Relaxed structures: P63/mmc BN(0001) on R-3 Y6WO12(10-11)

8 cells of BN(0001) on 1 of Y6WO12(10-11), with [5-1-40] along [1-10-1]; the film is strained by −2.7% and −3.5% in the plane and −1.7% along its normal. The learned potential PET-MAD placed the film on the substrate, for up to three pairs of terminations. DFT then relaxed up to 6 Å on each side of the interface, with the rest of the substrate held and the rest of the film rigid, and the same atoms of each slab alone.

The strained slab of P63/mmc BN(0001) alone (48 B and 48 N atoms), relaxed in r2SCAN+rVV10:
96
Lattice="6.4185 0 0 -0.9668 6.3453 0 0 0 30.24" pbc="T T F"
B 3.071 0.233 6.997
N 0.314 0.759 6.994
B 5.357 1.026 6.996
N 2.6 1.552 6.994
B 1.225 1.819 6.998
N 4.887 2.345 6.993
B 3.511 2.612 6.997
N 0.754 3.139 6.995
B 5.797 3.405 6.997
N 3.04 3.932 6.994
B 1.665 4.199 6.998
N 5.326 4.725 6.993
B 3.951 4.992 6.996
N 1.194 5.518 6.994
B -0.182 5.785 6.997
N 3.48 6.311 6.992
N 3.07 0.218 10.275
B 0.313 0.744 10.275
N 5.356 1.011 10.274
B 2.599 1.537 10.275
N 1.224 1.804 10.275
B 4.885 2.33 10.275
N 3.51 2.597 10.275
B 0.753 3.124 10.275
N 5.796 3.39 10.275
B 3.039 3.917 10.275
N 1.663 4.184 10.275
B 5.325 4.71 10.275
N 3.949 4.977 10.274
B 1.193 5.503 10.275
N -0.183 5.77 10.275
B 3.479 6.296 10.274
B 3.084 0.25 13.536
N 0.328 0.776 13.535
B 5.37 1.043 13.536
N 2.614 1.57 13.535
B 1.238 1.836 13.536
N 4.9 2.363 13.535
B 3.524 2.63 13.536
N 0.767 3.156 13.535
B 5.81 3.423 13.536
N 3.053 3.949 13.535
B 1.677 4.216 13.536
N 5.34 4.742 13.535
B 3.964 5.009 13.536
N 1.207 5.535 13.535
B -0.169 5.802 13.536
N 3.493 6.329 13.535
N 3.084 0.252 16.715
B 0.327 0.778 16.715
N 5.37 1.045 16.715
B 2.613 1.571 16.715
N 1.238 1.838 16.715
B 4.899 2.364 16.715
N 3.524 2.631 16.715
B 0.767 3.158 16.715
N 5.81 3.424 16.715
B 3.053 3.951 16.715
N 1.678 4.217 16.715
B 5.339 4.744 16.715
N 3.964 5.011 16.715
B 1.207 5.537 16.715
N -0.169 5.804 16.715
B 3.493 6.33 16.715
B 3.099 0.254 19.974
N 0.342 0.781 19.974
B 5.385 1.047 19.974
N 2.628 1.574 19.974
B 1.252 1.84 19.974
N 4.914 2.368 19.974
B 3.538 2.634 19.974
N 0.782 3.161 19.974
B 5.825 3.427 19.974
N 3.068 3.954 19.974
B 1.692 4.22 19.974
N 5.354 4.747 19.974
B 3.978 5.013 19.974
N 1.221 5.54 19.974
B -0.154 5.806 19.974
N 3.507 6.333 19.974
N 3.081 0.247 23.242
B 0.324 0.774 23.244
N 5.367 1.04 23.242
B 2.61 1.567 23.244
N 1.235 1.834 23.242
B 4.896 2.36 23.244
N 3.521 2.627 23.242
B 0.764 3.153 23.244
N 5.807 3.42 23.242
B 3.05 3.946 23.244
N 1.674 4.213 23.242
B 5.336 4.739 23.244
N 3.96 5.006 23.242
B 1.203 5.532 23.244
N -0.172 5.799 23.242
B 3.489 6.326 23.244

The interface (48 B, 48 N, 36 O, 3 W and 18 Y atoms), relaxed in r2SCAN+rVV10:
153
Lattice="6.4185 0 0 -0.9668 6.3453 0 0 0 50.4" pbc="T T F"
O 3.315 2.957 6.971
Y 5.414 2.535 7.096
O 5.459 4.581 7.548
Y 3.364 5.119 7.596
O 1.437 6.046 7.682
O 4.743 0.945 8.424
Y 2.533 1.624 8.677
O 0.517 2.553 8.671
Y 0.474 4.734 9.203
O 2.845 4.269 9.491
O 1.267 0.323 10.16
Y 5.773 1.453 10.364
O 5.351 3.812 10.789
O 3.323 2.181 11.031
W 3.497 4.072 11.302
O 3.741 6.007 11.469
O 1.683 4.374 11.824
Y 2.234 0.38 12.164
O 0.31 1.553 12.373
O 4.08 3.96 13.116
Y 0.039 3.539 13.228
Y 5.477 0.178 13.699
O 0.095 5.676 13.821
O 3.373 0.828 13.966
O 5.596 2.142 14.818
O 1.489 3.639 14.963
Y 3.493 2.792 15.084
Y 1.546 5.776 15.555
O 3.923 5.354 15.667
O 2.241 1.416 16.411
Y 0.318 2.59 16.62
O -0.076 4.934 17.054
O 4.267 3.307 17.315
W 4.485 5.22 17.514
O 5.669 0.787 17.714
O 2.627 5.505 17.974
Y 3.2 1.505 18.408
O 1.277 2.679 18.618
O 5.047 5.086 19.361
Y 1.006 4.664 19.473
Y 0.02 1.371 19.904
O 1.995 0.46 20.045
O 4.318 1.957 20.208
O 0.171 3.273 21.115
Y 4.457 3.883 21.326
O 2.449 4.768 21.254
O 5.76 0.059 21.716
Y 3.361 0.56 21.803
O 3.297 2.549 22.705
Y 1.332 3.78 23.098
O 0.79 6.099 23.217
W 6.315 0.058 23.434
O 5.292 4.466 23.627
O 0.2 1.852 23.785
O 4.636 0.303 24.152
Y 4.322 2.596 24.617
O 2.503 3.733 24.93
B 2.425 3.621 26.431
N 2.927 2.21 26.786
N 1.026 3.833 26.88
B 1.992 1.173 27.03
N 0.605 1.436 27.111
B 0.154 2.772 27.05
N 5.169 3.021 27.072
N 3.328 4.617 27.084
B 4.682 4.363 27.227
B 0.575 5.126 27.171
N 1.487 6.203 27.185
B 4.237 1.957 27.25
B 2.865 5.919 27.275
B 6.118 0.39 27.403
N -0.799 5.402 27.406
N 4.727 0.657 27.513
N 2.013 1.19 30.445
N 0.165 2.776 30.411
B 1.077 3.837 30.438
N 6.146 0.398 30.518
B 4.769 0.663 30.52
B 0.637 1.457 30.453
N 4.298 1.984 30.494
B 2.922 2.251 30.463
B 5.209 3.043 30.473
N 2.452 3.57 30.453
N 4.738 4.362 30.506
B 3.362 4.629 30.506
N 0.606 5.155 30.475
B -0.769 5.423 30.501
N 2.891 5.949 30.539
B 1.517 6.215 30.488
B 6.156 0.408 33.752
N 4.78 0.674 33.752
B 2.023 1.201 33.752
N 0.648 1.467 33.752
B 4.309 1.994 33.752
N 2.934 2.26 33.752
B 0.177 2.787 33.752
N 5.22 3.053 33.752
B 2.463 3.58 33.752
N 1.088 3.847 33.752
B 4.749 4.373 33.752
N 3.374 4.64 33.752
B 0.617 5.167 33.752
N -0.758 5.433 33.752
B 2.903 5.96 33.752
N 1.528 6.226 33.752
N 6.154 0.407 36.932
B 4.779 0.674 36.932
N 2.022 1.2 36.932
B 0.646 1.467 36.932
N 4.308 1.993 36.932
B 2.933 2.26 36.932
N 0.176 2.787 36.932
B 5.219 3.053 36.932
N 2.462 3.58 36.932
B 1.086 3.847 36.932
N 4.748 4.373 36.932
B 3.372 4.64 36.932
N 0.615 5.166 36.932
B -0.76 5.433 36.932
N 2.901 5.959 36.932
B 1.526 6.226 36.932
B 6.154 0.393 40.19
N 4.778 0.659 40.19
B 2.022 1.186 40.19
N 0.646 1.452 40.19
B 4.308 1.979 40.19
N 2.932 2.245 40.19
B 0.175 2.772 40.19
N 5.218 3.038 40.19
B 2.461 3.565 40.19
N 1.085 3.832 40.19
B 4.747 4.358 40.19
N 3.371 4.625 40.19
B 0.615 5.151 40.19
N -0.761 5.418 40.19
B 2.901 5.945 40.19
N 1.525 6.211 40.19
N 6.158 0.411 43.459
B 4.783 0.678 43.461
N 2.026 1.204 43.459
B 0.65 1.471 43.461
N 4.312 1.997 43.459
B 2.936 2.264 43.461
N 0.179 2.791 43.459
B 5.222 3.057 43.461
N 2.466 3.584 43.459
B 1.09 3.851 43.461
N 4.752 4.377 43.459
B 3.376 4.644 43.461
N 0.619 5.17 43.459
B -0.756 5.437 43.461
N 2.905 5.963 43.459
B 1.53 6.23 43.461

The interface (48 B, 48 N, 36 O, 3 W and 18 Y atoms), relaxed in r2SCAN+rVV10:
153
Lattice="6.4185 0 0 -0.9668 6.3453 0 0 0 50.4" pbc="T T F"
O 5.461 5.698 6.929
O 3.87 2.606 7.206
Y 4.643 0.213 7.307
O 2.247 1.038 8.34
O 2.632 4.826 8.329
W 2.546 2.84 8.403
O 0.691 3.163 8.54
Y 0.167 5.489 8.751
O 5.541 0.441 9.191
O 3.304 2.874 10.075
Y 5.649 2.377 10.178
O 5.543 4.525 10.629
Y 3.497 5.376 10.578
O 1.397 6.01 10.845
O 4.669 0.988 11.721
O 0.583 2.51 11.873
Y 2.553 1.578 11.988
Y 0.579 4.65 12.451
O 2.956 4.229 12.563
O 1.274 0.291 13.306
Y 5.769 1.464 13.515
O 5.376 3.809 13.95
O 3.3 2.182 14.21
W 3.518 4.095 14.41
O 3.735 6.007 14.609
O 1.66 4.38 14.869
Y 2.234 0.38 15.304
O 0.31 1.553 15.513
O 4.08 3.96 16.256
Y 0.039 3.539 16.369
Y 5.477 0.178 16.84
O 0.095 5.676 16.961
O 3.373 0.828 17.106
O 5.596 2.142 17.958
O 1.489 3.639 18.103
Y 3.493 2.792 18.224
Y 1.546 5.776 18.695
O 3.923 5.354 18.808
O 2.241 1.416 19.551
Y 0.312 2.584 19.763
O -0.101 4.935 20.14
O 4.246 3.309 20.476
W 4.485 5.232 20.638
O 5.629 0.795 20.902
O 2.623 5.511 21.098
Y 3.187 1.501 21.552
O 1.272 2.627 21.745
O 5.095 5.066 22.471
Y 1.062 4.585 22.648
O 1.977 0.41 23.204
Y 0.002 1.335 23.171
O 4.224 1.979 23.503
O 0.166 3.244 24.172
O 2.587 4.761 24.204
Y 4.629 4.065 24.369
Y 3.435 0.401 24.806
O 5.711 0.016 25.018
B 4.894 6.258 26.495
N 5.368 4.856 26.851
N 0.371 0.94 27.041
N 4.488 0.145 27.128
B 0.316 4.608 27.131
N 1.244 5.686 27.15
B 1.707 0.667 27.272
B -0.088 2.237 27.27
N 4.94 2.52 27.349
B 4.486 3.861 27.322
B 2.628 5.426 27.338
B 4.036 1.444 27.421
N 2.643 1.712 27.519
B 2.176 3.054 27.54
N 0.798 3.32 27.467
N 3.108 4.116 27.515
N 4.875 6.153 30.534
B 4.468 0.074 30.557
N 1.71 0.601 30.561
B 0.334 0.867 30.552
N 3.996 1.394 30.574
B 2.62 1.661 30.591
N -0.136 2.187 30.579
B 4.908 2.454 30.585
N 2.15 2.981 30.625
B 0.773 3.247 30.597
N 4.436 3.773 30.594
B 3.06 4.04 30.6
N 0.303 4.567 30.582
B 5.346 4.834 30.567
N 2.589 5.36 30.575
B 1.213 5.627 30.573
N 4.474 0.081 33.84
B 1.717 0.608 33.84
N 0.342 0.874 33.84
B 4.003 1.401 33.84
N 2.628 1.667 33.84
B -0.129 2.194 33.84
N 4.914 2.46 33.84
B 2.157 2.987 33.84
N 0.782 3.253 33.84
B 4.443 3.78 33.84
N 3.068 4.047 33.84
B 0.311 4.573 33.84
N 5.354 4.84 33.84
B 2.597 5.367 33.84
N 1.222 5.633 33.84
B 4.883 6.16 33.84
B 4.473 0.081 37.02
N 1.716 0.607 37.02
B 0.34 0.874 37.02
N 4.002 1.4 37.02
B 2.626 1.667 37.02
N -0.13 2.194 37.02
B 4.912 2.46 37.02
N 2.156 2.987 37.02
B 0.78 3.253 37.02
N 4.442 3.78 37.02
B 3.066 4.047 37.02
N 0.309 4.573 37.02
B 5.352 4.84 37.02
N 2.595 5.366 37.02
B 1.22 5.633 37.02
N 4.881 6.159 37.02
N 4.472 0.066 40.278
B 1.716 0.593 40.278
N 0.34 0.859 40.278
B 4.002 1.386 40.278
N 2.626 1.652 40.278
B -0.131 2.179 40.278
N 4.912 2.445 40.278
B 2.155 2.972 40.278
N 0.779 3.239 40.278
B 4.441 3.765 40.278
N 3.065 4.032 40.278
B 0.309 4.558 40.278
N 5.351 4.825 40.278
B 2.595 5.352 40.278
N 1.219 5.618 40.278
B 4.881 6.145 40.278
B 4.477 0.085 43.549
N 1.72 0.611 43.547
B 0.344 0.878 43.549
N 4.006 1.404 43.547
B 2.63 1.671 43.549
N -0.127 2.197 43.547
B 4.916 2.464 43.549
N 2.16 2.991 43.547
B 0.784 3.258 43.549
N 4.446 3.784 43.547
B 3.07 4.051 43.549
N 0.313 4.577 43.547
B 5.356 4.844 43.549
N 2.599 5.37 43.547
B 1.224 5.637 43.549
N 4.885 6.163 43.547
